Relaxed point defects in Ag2ZnC2O6 (R-3)

Each is one defect in a periodic cell, named by the atoms that it adds and removes. Nearby atoms may have rearranged, and its site needn't be the most stable one. Unless it was free, the lattice is the bulk crystal's, which may come from another functional.

Ga in place of one C atom (Ag12C11GaO36Zn6, atomic moments summing to 1 μB), loosely relaxed in r2SCAN:
66
Lattice="-2.4771 -7.1509 5.7368 -7.4314 1.4302 5.7368 -7.4314 -1.4302 -5.7368" pbc="T T T"
Ag -7.403 -1.487 -2.607
O -5.886 -3.917 -1.256
O -10.443 -1.535 -1.291
O -10.755 -3.757 -1.205
C -9.963 -2.74 -1.202
O -8.681 -2.91 -1.137
C -5.105 -2.889 -1.102
O -5.662 -1.722 -0.867
Zn -7.415 -4.421 0.025
Ga -7.375 -1.193 0.585
O -3.664 -1.274 1.147
O -11.27 -5.584 1.25
O -1.985 -2.734 1.243
C -2.411 -1.513 1.192
O -13.688 -1.374 1.227
O -1.573 -0.526 1.25
O -9.596 -7.09 1.294
C -10.014 -5.868 1.277
O -6.195 -5.488 1.293
O -7.346 -2.919 1.283
O -11.819 -2.61 1.271
C -12.406 -1.444 1.252
O -11.71 -0.365 1.29
O -9.135 -4.933 1.357
O -9.043 -0.862 1.352
O -6.155 -0.167 1.4
Ag -9.566 -2.831 1.699
Ag -5.183 -2.723 2.235
Ag -12.426 -7.256 2.521
Ag -7.436 -7.108 2.504
Ag -14.924 -2.892 2.578
Ag -2.575 -4.207 3.236
Ag -12.262 -4.267 3.266
Ag -5.03 -0.052 3.311
Ag -9.896 -0.044 3.306
Ag -7.329 -4.257 3.355
O -3.58 -6.014 4.422
O -5.701 -6.725 4.487
O -8.493 -6.004 4.45
O -13.613 -5.828 4.544
C -4.847 -5.748 4.478
O -10.311 -4.701 4.516
O -5.246 -4.527 4.451
O -8.356 -2.466 4.473
O -6.224 -1.777 4.491
O -11.276 -1.588 4.507
O -15.658 -6.734 4.603
C -9.759 -5.846 4.623
C -14.906 -5.7 4.597
O -15.427 -4.513 4.592
C -7.487 -1.508 4.552
O -7.893 -0.291 4.593
O -10.488 -6.926 4.866
Zn -9.914 -2.896 5.684
Zn -4.961 -2.853 5.72
Zn -7.416 1.329 5.705
Zn -12.588 -7.005 5.8
Zn -7.204 -6.996 5.834
O -6.746 -5.3 6.833
O -11.851 -5.38 6.855
C -12.35 -4.209 6.908
C -7.323 -4.159 6.893
O -8.608 -4.044 6.931
O -11.57 -3.167 6.891
O -6.565 -3.104 6.962
Ag -9.912 -5.713 8.156

Ga in place of one C atom (Ag12C11GaO36Zn6, charge +2, atomic moments summing to 1 μB), loosely relaxed in r2SCAN:
66
Lattice="-2.4771 -7.1509 5.7368 -7.4314 1.4302 5.7368 -7.4314 -1.4302 -5.7368" pbc="T T T"
Ag -7.41 -1.479 -2.664
C -9.97 -2.727 -1.259
O -10.446 -1.516 -1.336
O -5.909 -3.883 -1.216
O -10.766 -3.737 -1.228
O -8.684 -2.899 -1.211
O -8.03 -5.955 -1.096
C -5.139 -2.856 -1.042
O -5.72 -1.692 -0.757
Zn -7.395 -4.449 0.029
Ga -7.346 -1.195 0.478
O -11.313 -5.569 1.234
O -4.138 -4.587 1.175
O -1.99 -2.707 1.204
C -2.414 -1.489 1.179
O -3.672 -1.232 1.219
O -1.571 -0.498 1.187
O -9.598 -7.033 1.27
C -10.061 -5.833 1.278
O -6.193 -5.467 1.336
O -7.461 -2.908 1.294
O -11.688 -2.607 1.331
O -13.594 -1.428 1.268
C -12.315 -1.443 1.299
O -9.042 -0.893 1.321
O -11.647 -0.351 1.32
O -9.196 -4.874 1.4
O -6.204 -0.168 1.438
Ag -9.515 -2.813 1.534
Ag -5.23 -2.712 2.209
Ag -12.43 -7.251 2.509
Ag -7.477 -7.098 2.483
Ag -14.929 -2.911 2.561
Ag -2.574 -4.164 3.238
Ag -12.282 -4.227 3.289
Ag -9.889 -0.1 3.323
Ag -7.295 -4.283 3.397
Ag -5.049 0.011 3.368
O -3.56 -6.099 4.27
C -4.825 -5.814 4.402
O -5.201 -4.589 4.419
O -5.692 -6.778 4.451
O -8.494 -6.001 4.485
O -13.623 -5.805 4.539
O -10.318 -4.698 4.548
O -8.338 -2.491 4.48
O -6.195 -1.822 4.451
O -11.318 -1.52 4.542
C -7.461 -1.543 4.531
O -15.651 -6.75 4.634
C -9.759 -5.834 4.65
C -14.914 -5.695 4.62
O -7.846 -0.316 4.554
O -10.493 -6.926 4.89
Zn -9.905 -2.897 5.707
Zn -4.974 -2.904 5.686
Zn -7.415 1.317 5.697
Zn -7.186 -6.998 5.845
Zn -12.562 -6.947 5.782
O -6.746 -5.308 6.818
O -11.853 -5.376 6.909
C -12.345 -4.195 6.946
C -7.339 -4.176 6.915
O -6.596 -3.111 6.949
O -8.624 -4.081 7.018
Ag -9.919 -5.831 8.175

In in place of one C atom (Ag12C11InO36Zn6, charge -1), loosely relaxed in r2SCAN:
66
Lattice="-2.4771 -7.1509 5.7368 -7.4314 1.4302 5.7368 -7.4314 -1.4302 -5.7368" pbc="T T T"
Ag -7.418 -1.454 -2.647
O -5.87 -3.944 -1.302
O -10.403 -1.532 -1.266
O -10.679 -3.75 -1.213
C -5.075 -2.925 -1.165
C -9.914 -2.723 -1.117
O -5.601 -1.739 -0.99
O -8.631 -2.864 -0.935
Zn -12.401 -4.243 0.02
Zn -7.37 -4.545 0.141
In -7.444 -1.403 0.564
O -3.667 -1.293 1.001
O -9.198 -4.826 1.11
O -11.938 -2.533 1.137
O -9.579 -7.015 1.232
C -10.018 -5.796 1.162
O -6.095 -5.763 1.162
O -11.296 -5.565 1.214
C -2.422 -1.479 1.173
C -12.528 -1.394 1.178
O -13.82 -1.315 1.226
O -11.865 -0.289 1.2
O -1.976 -2.69 1.304
O -1.615 -0.47 1.265
O -6.972 -3.178 1.418
O -6.125 -0.134 1.42
O -9.207 -0.986 1.45
Ag -9.856 -2.936 2.397
Ag -4.942 -2.779 2.372
Ag -12.416 -7.199 2.522
Ag -7.466 -7.079 2.534
Ag -14.95 -2.836 2.65
Ag -12.294 -4.324 3.291
Ag -7.463 -4.228 3.292
Ag -2.523 -4.228 3.27
Ag -4.94 -0.115 3.271
Ag -9.91 0.065 3.281
O -8.478 -5.968 4.437
O -3.621 -5.935 4.44
O -10.265 -4.64 4.415
O -15.708 -6.746 4.505
O -5.728 -6.669 4.478
O -13.616 -5.961 4.479
C -14.896 -5.754 4.527
C -9.764 -5.815 4.528
C -4.891 -5.675 4.484
O -15.349 -4.541 4.54
O -5.306 -4.464 4.461
O -11.24 -1.647 4.473
O -8.31 -2.446 4.63
O -6.219 -1.673 4.582
C -7.485 -1.45 4.637
O -7.942 -0.248 4.62
O -10.519 -6.867 4.677
Zn -9.912 -2.862 5.75
Zn -7.445 1.396 5.694
Zn -7.23 -6.956 5.843
Zn -12.637 -7.085 5.885
O -11.649 -5.468 6.671
O -6.733 -5.251 6.803
C -12.248 -4.349 6.798
C -7.322 -4.123 6.937
O -11.55 -3.251 6.852
O -8.606 -4.014 6.989
O -6.567 -3.07 7.058
Ag -9.906 -5.741 8.201

In in place of one C atom (Ag12C11InO36Zn6, charge +1), loosely relaxed in r2SCAN:
66
Lattice="-2.4771 -7.1509 5.7368 -7.4314 1.4302 5.7368 -7.4314 -1.4302 -5.7368" pbc="T T T"
Ag -7.318 -1.535 -2.806
O -5.865 -3.981 -1.165
O -10.677 -3.741 -1.188
O -10.354 -1.512 -1.192
O -8.003 -5.911 -1.132
C -5.071 -2.963 -1.149
O -8.6 -2.899 -1.075
C -9.917 -2.721 -1.149
O -5.598 -1.747 -1.128
In -7.512 -1.304 0.126
Zn -7.442 -4.524 0.159
O -13.717 -1.452 1.124
O -9.572 -7.046 1.214
C -10.031 -5.842 1.249
O -11.293 -5.59 1.222
O -1.916 -2.714 1.232
C -12.437 -1.471 1.236
O -1.505 -0.504 1.234
O -4.196 -4.48 1.328
O -11.819 -2.621 1.28
C -2.327 -1.502 1.261
O -11.788 -0.366 1.34
O -6.176 -5.546 1.39
O -9.174 -4.887 1.378
O -7.342 -3.014 1.448
O -3.576 -1.22 1.379
O -9.068 -0.765 1.426
O -6.055 -0.537 1.398
Ag -5.27 -2.558 1.742
Ag -9.564 -2.783 1.765
Ag -12.366 -7.235 2.592
Ag -7.457 -7.08 2.614
Ag -14.873 -2.946 2.637
Ag -12.285 -4.33 3.248
Ag -2.58 -4.234 3.285
Ag -7.324 -4.266 3.444
Ag -9.951 -0.056 3.41
Ag -4.985 -0.005 3.448
O -3.632 -6.031 4.384
O -7.801 -0.248 4.438
O -15.684 -6.693 4.538
C -4.882 -5.777 4.546
O -10.267 -4.538 4.459
O -8.314 -2.417 4.504
O -6.169 -1.78 4.458
C -7.427 -1.484 4.501
O -5.721 -6.782 4.621
O -10.642 -6.741 4.629
O -8.539 -5.962 4.61
O -13.632 -5.807 4.618
C -14.922 -5.673 4.604
C -9.805 -5.718 4.581
O -5.32 -4.577 4.562
O -11.238 -1.665 4.566
Zn -7.424 1.351 5.62
Zn -9.867 -2.879 5.722
Zn -4.984 -2.863 5.713
Zn -7.178 -6.924 5.941
Zn -12.678 -6.894 5.957
O -11.728 -5.256 6.813
O -6.652 -3.155 6.936
C -12.329 -4.152 6.997
C -7.416 -4.19 7.004
O -8.707 -4.077 7.012
O -6.876 -5.356 7.125
Ag -9.85 -6.036 7.989

In in place of one C atom (Ag12C11InO36Zn6, charge +3), loosely relaxed in r2SCAN:
66
Lattice="-2.4771 -7.1509 5.7368 -7.4314 1.4302 5.7368 -7.4314 -1.4302 -5.7368" pbc="T T T"
Ag -7.409 -1.304 -2.994
O -10.714 -3.87 -1.154
C -9.912 -2.901 -1.061
O -10.255 -1.665 -1.144
O -5.992 -3.824 -1.022
C -5.102 -2.9 -1.044
O -8.604 -3.141 -0.928
O -5.522 -1.634 -0.935
In -7.531 -1.487 -0.167
Zn -7.57 -4.735 0.011
Zn -12.511 -4.348 0.144
O -9.451 -6.838 1.018
C -2.384 -1.491 1.13
O -1.604 -0.457 1.072
C -9.944 -5.661 1.195
O -4.119 -4.583 1.169
O -3.659 -1.305 1.218
O -8.854 -0.64 1.225
O -11.208 -5.456 1.328
O -9.113 -4.655 1.285
O -11.979 -2.668 1.326
C -12.493 -1.483 1.326
O -13.769 -1.302 1.264
O -11.717 -0.448 1.432
O -6.267 -5.173 1.451
O -6.166 -0.413 1.728
O -6.576 -1.78 1.761
Ag -9.694 -2.587 2.217
Ag -12.407 -7.165 2.397
Ag -7.408 -7.06 2.49
Ag -14.852 -2.931 2.514
Ag -4.866 -2.863 2.589
Ag -2.494 -4.272 3.22
Ag -12.316 -4.208 3.366
Ag -7.37 -4.211 3.386
Ag -9.972 -0.086 3.435
Ag -4.804 -0.165 3.483
O -3.631 -5.967 4.305
O -10.581 -6.843 4.372
O -15.332 -4.619 4.355
O -8.337 -2.448 4.432
O -7.865 -0.265 4.396
O -15.615 -6.835 4.528
O -5.728 -6.705 4.45
O -13.557 -5.956 4.49
C -14.855 -5.821 4.471
C -9.766 -5.79 4.482
C -4.879 -5.716 4.464
O -10.279 -4.626 4.482
O -11.304 -1.702 4.499
C -7.46 -1.472 4.528
O -8.504 -6.005 4.579
O -5.317 -4.507 4.555
O -6.21 -1.731 4.677
Zn -9.88 -2.889 5.692
Zn -7.112 -7.108 5.809
Zn -12.777 -7.091 5.862
O -9.343 -1.261 6.891
O -12.147 -5.307 6.977
C -7.561 -4.41 7.03
C -12.441 -4.06 6.997
O -6.823 -3.372 6.976
O -7.044 -5.584 7.103
O -8.871 -4.285 7.066
Ag -10.164 -6.078 7.375
Zn -9.939 -5.758 11.23

In in place of one C atom (Ag12C11InO36Zn6, atomic moments summing to 1 μB), loosely relaxed in r2SCAN:
66
Lattice="-2.4771 -7.1509 5.7368 -7.4314 1.4302 5.7368 -7.4314 -1.4302 -5.7368" pbc="T T T"
Ag -7.367 -1.525 -2.727
O -5.875 -3.98 -1.157
O -10.679 -3.728 -1.174
O -10.424 -1.5 -1.205
O -8.019 -5.915 -1.114
C -5.077 -2.958 -1.122
C -9.931 -2.691 -1.126
O -8.627 -2.825 -1.029
O -5.598 -1.754 -1.021
Zn -12.387 -4.273 0.01
Zn -7.406 -4.523 0.177
In -7.43 -1.303 0.329
O -3.639 -1.313 1.134
O -9.566 -7.095 1.226
C -10.02 -5.885 1.244
O -11.281 -5.627 1.2
O -4.112 -4.567 1.224
O -1.916 -2.714 1.237
C -12.47 -1.457 1.236
C -2.381 -1.511 1.185
O -13.754 -1.438 1.176
O -1.576 -0.491 1.235
O -11.842 -2.599 1.271
O -11.83 -0.344 1.289
O -6.121 -5.574 1.357
O -9.165 -4.939 1.378
O -9.135 -0.819 1.438
O -6.095 -0.272 1.442
O -7.375 -3.054 1.454
Ag -9.594 -2.828 1.829
Ag -5.214 -2.686 2.247
Ag -12.389 -7.235 2.591
Ag -7.447 -7.094 2.594
Ag -14.923 -2.915 2.677
Ag -2.595 -4.192 3.239
Ag -12.278 -4.311 3.27
Ag -4.972 -0.044 3.349
Ag -7.336 -4.279 3.443
Ag -9.943 -0.017 3.369
O -3.605 -6.017 4.375
O -10.256 -4.593 4.415
O -15.706 -6.703 4.532
O -8.511 -5.989 4.528
C -9.782 -5.771 4.542
C -4.858 -5.736 4.502
O -5.252 -4.515 4.503
O -8.33 -2.435 4.511
O -6.192 -1.766 4.512
O -11.249 -1.682 4.493
C -7.455 -1.488 4.55
O -7.848 -0.264 4.522
O -10.585 -6.815 4.631
O -5.722 -6.71 4.554
O -13.653 -5.82 4.576
C -14.942 -5.682 4.592
Zn -9.894 -2.88 5.717
Zn -7.436 1.338 5.663
Zn -12.684 -6.959 5.909
Zn -7.17 -6.953 5.939
O -11.722 -5.338 6.702
C -12.277 -4.21 6.908
O -6.757 -5.286 6.971
C -7.336 -4.14 6.954
O -8.622 -4.037 6.966
O -6.583 -3.083 6.98
Ag -9.906 -5.833 8.11

In in place of one C atom (Ag12C11InO36Zn6, charge +2, atomic moments summing to 1 μB), loosely relaxed in r2SCAN:
66
Lattice="-2.4771 -7.1509 5.7368 -7.4314 1.4302 5.7368 -7.4314 -1.4302 -5.7368" pbc="T T T"
Ag -7.348 -1.552 -2.807
O -5.857 -3.977 -1.176
O -10.687 -3.736 -1.195
C -5.065 -2.955 -1.159
C -9.925 -2.718 -1.153
O -10.365 -1.507 -1.191
O -8.013 -5.922 -1.131
O -8.609 -2.893 -1.08
O -5.596 -1.741 -1.113
Zn -7.429 -4.533 0.138
In -7.516 -1.303 0.125
O -13.703 -1.45 1.131
O -9.575 -7.038 1.206
C -10.038 -5.835 1.25
O -11.299 -5.584 1.229
C -12.423 -1.466 1.242
C -2.326 -1.508 1.231
O -1.518 -0.501 1.204
O -4.213 -4.466 1.346
O -11.8 -2.615 1.283
O -11.775 -0.361 1.343
O -6.193 -5.53 1.437
O -9.179 -4.879 1.38
O -7.322 -3.022 1.423
O -3.58 -1.23 1.36
O -9.083 -0.774 1.447
O -6.06 -0.537 1.424
Ag -5.263 -2.54 1.703
Ag -9.554 -2.792 1.754
Ag -12.363 -7.232 2.588
Ag -7.498 -7.105 2.597
Ag -14.869 -2.963 2.618
Ag -12.282 -4.313 3.249
Ag -2.577 -4.213 3.281
Ag -7.322 -4.25 3.439
Ag -9.919 -0.029 3.408
Ag -4.961 0.011 3.436
O -3.632 -6.039 4.354
O -7.816 -0.255 4.433
O -15.682 -6.704 4.517
C -4.881 -5.789 4.517
O -10.271 -4.536 4.479
O -8.295 -2.428 4.466
O -6.158 -1.756 4.464
O -11.232 -1.657 4.537
C -7.415 -1.485 4.487
O -5.725 -6.797 4.569
O -8.543 -5.967 4.597
O -13.633 -5.805 4.614
C -14.921 -5.677 4.596
C -9.809 -5.717 4.598
O -5.329 -4.594 4.557
O -10.652 -6.736 4.669
Zn -7.409 1.361 5.624
Zn -9.869 -2.883 5.713
Zn -4.976 -2.868 5.714
Zn -7.184 -6.938 5.912
Zn -12.67 -6.884 5.955
O -11.747 -5.249 6.859
O -6.656 -3.159 6.913
O -9.341 -1.286 6.931
C -7.41 -4.203 6.981
C -12.347 -4.142 7.034
O -8.704 -4.092 7.001
O -6.864 -5.366 7.087
Ag -9.815 -5.999 7.994
